Relaxed structures: Pm-3m LaAlO3(110) on F-43m NbFeSb(110)

4 cells of LaAlO3(110) on 3 of NbFeSb(110), with [001] along [1-1-2]; the film is strained by −4.1% and −4.1% in the plane and +2.3% along its normal. The learned potential PET-MAD placed the film on the substrate, for up to three pairs of terminations. DFT then relaxed up to 6 Å on each side of the interface, with the rest of the substrate held and the rest of the film rigid, and the same atoms of each slab alone.

The interface (28 Al, 33 Fe, 28 La, 33 Nb, 84 O and 33 Sb atoms), relaxed in r2SCAN+rVV10:
239
Lattice="4.1792 5.9102 0 -8.3583 5.9102 0 0 0 56" pbc="T T F"
Sb -4.182 3.039 7.156
Sb -0.003 3.039 7.156
Sb -4.182 8.949 7.156
Nb -0.002 0.054 7.449
Nb -4.181 5.965 7.449
Nb -0.002 5.965 7.449
Fe -2.087 1.48 7.51
Fe -6.266 7.39 7.51
Fe -2.087 7.39 7.51
Nb -2.089 2.962 9.351
Nb 2.09 2.962 9.351
Fe -4.179 4.489 9.417
Fe 0 4.489 9.417
Nb -2.089 8.872 9.351
Fe -4.179 10.399 9.417
Sb -6.269 5.913 9.486
Sb -2.09 5.913 9.486
Sb 2.09 5.913 9.486
Nb 0.001 0.015 11.546
Sb -4.18 2.97 11.488
Sb -0.001 2.97 11.488
Nb -4.178 5.925 11.546
Nb 0.001 5.925 11.546
Sb -4.18 8.88 11.488
Fe -2.09 1.488 11.554
Fe -6.269 7.399 11.554
Fe -2.09 7.399 11.554
Nb -2.09 2.955 13.61
Nb 2.09 2.955 13.61
Fe -4.179 4.433 13.61
Fe 0 4.433 13.61
Sb -6.269 5.91 13.61
Sb -2.09 5.91 13.61
Sb 2.09 5.91 13.61
Nb -2.09 8.865 13.61
Fe -4.179 10.343 13.61
Nb 0 0 15.699
Fe -2.09 1.478 15.699
Sb -4.179 2.955 15.699
Sb 0 2.955 15.699
Nb -4.179 5.91 15.699
Nb 0 5.91 15.699
Fe -6.269 7.388 15.699
Fe -2.09 7.388 15.699
Sb -4.179 8.865 15.699
Nb -2.09 2.955 17.789
Nb 2.09 2.955 17.789
Fe -4.179 4.433 17.789
Fe 0 4.433 17.789
Sb -6.269 5.91 17.789
Sb -2.09 5.91 17.789
Sb 2.09 5.91 17.789
Nb -2.09 8.865 17.789
Fe -4.179 10.343 17.789
Nb 0 0 19.878
Fe -2.09 1.478 19.878
Sb -4.179 2.955 19.878
Sb 0 2.955 19.878
Nb -4.179 5.91 19.878
Nb 0 5.91 19.878
Fe -6.269 7.388 19.878
Fe -2.09 7.388 19.878
Sb -4.179 8.865 19.878
Nb -2.09 2.955 21.968
Nb 2.09 2.955 21.968
Fe -4.179 4.433 21.968
Fe 0 4.433 21.968
Sb -6.269 5.91 21.968
Sb -2.09 5.91 21.968
Sb 2.09 5.91 21.968
Nb -2.09 8.865 21.968
Fe -4.179 10.343 21.968
Nb -4.168 5.902 24.032
Fe -6.264 7.395 24.039
Sb -4.173 8.869 24.033
Sb 0.008 8.854 24.048
Nb -0.014 0.013 24.056
Sb -0.021 2.959 24.081
Nb 0.002 5.904 24.081
Fe -2.085 7.372 24.053
Fe 2.073 7.371 24.097
Fe -4.181 4.389 26.131
Sb -6.215 5.86 26.075
Sb -2.144 5.87 26.138
Nb -6.228 8.831 26.128
Nb -2.089 8.835 26.105
Fe -4.167 10.392 26.111
Nb -2.146 2.934 26.235
Fe -0.042 4.413 26.217
Sb 2.077 5.891 26.217
Fe -6.195 7.391 28.006
Sb 0.047 2.786 28.154
Fe -2.179 7.243 28.203
Sb -4.123 8.9 28.166
Nb -4.063 11.722 28.214
Nb -0.095 5.958 28.25
Sb -0.175 8.942 28.261
Nb -4.191 6.025 28.396
Fe 2.056 7.32 28.402
O -0.246 5.194 30.082
O -6.985 5.341 30.059
O -2.588 2.103 30.216
O -4.917 8.324 30.432
O -4.487 5.79 30.666
La -2.42 4.376 30.881
Al -5.706 4.494 31.23
O -0.334 2.888 31.276
La -6.729 7.353 31.259
Al -3.6 7.391 31.27
La -0.417 7.374 31.3
O -2.432 8.828 31.382
La -4.57 10.323 31.369
Al -1.51 1.475 31.465
Al 0.595 4.437 31.496
O 1.797 5.78 31.524
O -4.426 3.798 32.445
O -2.545 6.422 32.456
O -0.343 0.759 32.7
O 1.694 3.559 32.665
O -6.551 5.231 32.691
O -2.431 2.202 32.813
O -0.414 5.082 32.784
O -4.531 7.914 32.842
O -0.482 7.412 33.904
Al -3.54 2.957 34.019
Al -1.485 5.873 34.016
O -4.563 10.305 33.974
La -0.417 2.927 34.099
Al -7.702 5.896 34.071
La -4.565 5.862 34.095
La 1.68 5.888 34.114
Al -5.623 8.805 34.075
La -2.505 8.842 34.061
O -2.511 4.414 34.226
O -6.683 7.361 34.203
O -0.437 0.685 35.432
O -4.635 3.641 35.388
O 1.688 3.709 35.418
O -6.7 5.114 35.436
O -2.508 6.683 35.371
O -2.555 2.159 35.459
O -0.407 5.212 35.452
O -4.592 8.147 35.487
Al -1.456 1.45 36.804
O -0.412 2.928 36.804
Al -5.635 4.405 36.804
La -2.501 4.406 36.805
Al 0.634 4.405 36.804
O -4.591 5.883 36.804
O 1.677 5.883 36.804
La -6.68 7.361 36.805
Al -3.545 7.36 36.804
La -0.412 7.361 36.805
O -2.502 8.838 36.804
La -4.591 10.316 36.805
O -0.411 0.712 38.171
O -2.5 2.188 38.169
O -4.59 3.667 38.171
O 1.678 3.667 38.171
O -6.679 5.144 38.169
O -0.411 5.144 38.169
O -2.501 6.622 38.171
O -4.59 8.099 38.169
Al -3.546 2.927 39.534
La -0.411 2.928 39.535
O -2.502 4.406 39.535
Al -7.725 5.882 39.534
La -4.591 5.883 39.535
Al -1.456 5.882 39.534
La 1.678 5.883 39.535
O -6.681 7.361 39.535
O -0.412 7.361 39.535
Al -5.635 8.837 39.534
La -2.501 8.838 39.535
O -4.591 10.316 39.535
O -0.411 0.711 40.899
O -2.501 2.189 40.901
O -4.59 3.666 40.899
O 1.679 3.666 40.899
O -6.68 5.145 40.901
O -0.411 5.145 40.901
O -2.5 6.621 40.899
O -4.59 8.1 40.901
Al -1.456 1.45 42.265
O -0.412 2.928 42.265
Al -5.635 4.405 42.265
La -2.501 4.406 42.266
Al 0.634 4.405 42.265
O -4.591 5.883 42.265
O 1.677 5.883 42.265
La -6.68 7.361 42.266
Al -3.545 7.36 42.265
La -0.412 7.361 42.266
O -2.502 8.838 42.265
La -4.591 10.316 42.266
O -0.427 0.723 43.646
O -2.523 2.204 43.596
O -4.606 3.678 43.646
O 1.663 3.678 43.646
O -6.702 5.159 43.596
O -0.433 5.159 43.596
O -2.516 6.633 43.646
O -4.612 8.114 43.596
Al -3.555 2.934 45.006
La -0.401 2.923 44.954
O -2.512 4.412 44.99
Al -7.734 5.889 45.006
La -4.58 5.878 44.954
Al -1.465 5.889 45.006
La 1.689 5.878 44.954
O -6.691 7.367 44.99
O -0.422 7.368 44.99
Al -5.645 8.844 45.006
La -2.491 8.833 44.954
O -4.601 10.323 44.99
O -2.446 2.15 46.251
O -6.625 5.106 46.251
O -0.356 5.106 46.251
O -4.535 8.061 46.251
O -0.409 0.71 46.436
O -4.588 3.665 46.436
O 1.681 3.665 46.436
O -2.498 6.62 46.436
Al -1.567 1.528 47.699
Al -5.746 4.483 47.699
Al 0.523 4.483 47.699
Al -3.656 7.439 47.699
La -2.465 4.381 47.78
La -6.644 7.337 47.78
La -0.375 7.337 47.78
La -4.554 10.292 47.78
O -0.257 2.819 47.966
O -4.436 5.774 47.966
O 1.833 5.774 47.966
O -2.346 8.729 47.966
O -2.762 2.372 48.808
O -6.941 5.327 48.808
O -0.672 5.327 48.808
O -4.852 8.282 48.808

The strained slab of Pm-3m LaAlO3(110) alone (28 Al, 28 La and 84 O atoms), relaxed in r2SCAN+rVV10:
140
Lattice="4.1792 5.9102 0 -8.3583 5.9102 0 0 0 32" pbc="T T F"
O -2.68 2.58 6.712
O -6.86 5.535 6.712
O -0.59 5.535 6.712
O -4.77 8.49 6.712
O -0.185 3.032 7.567
O -4.364 5.987 7.567
O 1.905 5.987 7.567
O -2.274 8.942 7.567
La -2.397 4.596 7.711
La -6.576 7.551 7.712
La -0.307 7.551 7.712
La -4.486 10.506 7.712
Al -1.495 1.742 7.822
Al -5.674 4.697 7.821
Al 0.595 4.697 7.822
Al -3.584 7.652 7.821
O -0.331 0.919 9.071
O -4.511 3.875 9.071
O 1.758 3.874 9.071
O -2.421 6.829 9.071
O -2.37 2.361 9.268
O -6.549 5.316 9.268
O -0.28 5.315 9.268
O -4.46 8.271 9.268
Al -3.479 3.145 10.514
O -2.437 4.624 10.527
Al -7.658 6.1 10.514
Al -1.389 6.1 10.514
O -6.616 7.579 10.526
O -0.347 7.579 10.526
Al -5.569 9.055 10.514
O -4.527 10.534 10.526
La -0.329 3.134 10.556
La -4.508 6.089 10.556
La 1.761 6.089 10.556
La -2.418 9.044 10.556
O -0.356 0.936 11.874
O -2.45 2.417 11.931
O -4.535 3.891 11.874
O 1.734 3.891 11.874
O -6.629 5.372 11.931
O -0.36 5.372 11.931
O -2.445 6.846 11.874
O -4.54 8.327 11.931
Al -1.382 1.661 13.269
O -0.338 3.14 13.269
Al -5.561 4.617 13.269
La -2.427 4.618 13.27
Al 0.708 4.617 13.269
O -4.517 6.095 13.269
O 1.751 6.095 13.269
La -6.606 7.573 13.27
Al -3.472 7.572 13.269
La -0.338 7.573 13.27
O -2.428 9.05 13.269
La -4.517 10.528 13.27
O -0.337 0.924 14.636
O -2.426 2.4 14.634
O -4.517 3.879 14.636
O 1.752 3.879 14.636
O -6.606 5.355 14.634
O -0.337 5.355 14.634
O -2.427 6.834 14.636
O -4.516 8.31 14.634
Al -3.472 3.139 16
La -0.338 3.14 16
O -2.428 4.618 16
Al -7.651 6.094 16
La -4.517 6.095 16
Al -1.382 6.094 16
La 1.752 6.095 16
O -6.607 7.573 16
O -0.338 7.573 16
Al -5.561 9.049 16
La -2.427 9.05 16
O -4.517 10.528 16
O -0.337 0.923 17.365
O -2.427 2.401 17.367
O -4.516 3.878 17.365
O 1.753 3.878 17.365
O -6.606 5.356 17.367
O -0.337 5.356 17.367
O -2.426 6.833 17.365
O -4.517 8.312 17.367
Al -1.382 1.661 18.73
O -0.338 3.14 18.73
Al -5.561 4.617 18.73
La -2.427 4.618 18.731
Al 0.708 4.617 18.73
O -4.517 6.095 18.73
O 1.751 6.095 18.73
La -6.606 7.573 18.731
Al -3.472 7.572 18.73
La -0.338 7.573 18.731
O -2.428 9.05 18.73
La -4.517 10.528 18.731
O -0.353 0.935 20.111
O -2.449 2.416 20.062
O -4.532 3.89 20.111
O 1.737 3.89 20.111
O -6.628 5.371 20.062
O -0.359 5.371 20.062
O -2.442 6.845 20.111
O -4.538 8.326 20.062
La -0.327 3.135 21.419
La -4.506 6.09 21.419
La 1.763 6.09 21.419
La -2.417 9.045 21.419
Al -3.481 3.146 21.472
O -2.438 4.624 21.455
Al -7.66 6.101 21.472
Al -1.392 6.101 21.472
O -6.617 7.579 21.455
O -0.348 7.579 21.455
Al -5.571 9.056 21.472
O -4.527 10.534 21.455
O -2.372 2.362 22.717
O -6.551 5.317 22.717
O -0.282 5.317 22.717
O -4.461 8.273 22.717
O -0.335 0.921 22.901
O -4.514 3.877 22.901
O 1.755 3.877 22.901
O -2.424 6.832 22.901
Al -1.493 1.74 24.164
La -2.391 4.593 24.245
Al -5.672 4.695 24.164
Al 0.597 4.695 24.164
La -6.57 7.548 24.245
La -0.301 7.548 24.245
Al -3.582 7.65 24.164
La -4.481 10.504 24.245
O -0.183 3.031 24.432
O -4.362 5.986 24.432
O 1.907 5.986 24.432
O -2.273 8.941 24.432
O -2.688 2.584 25.273
O -6.867 5.539 25.273
O -0.598 5.539 25.273
O -4.778 8.494 25.273
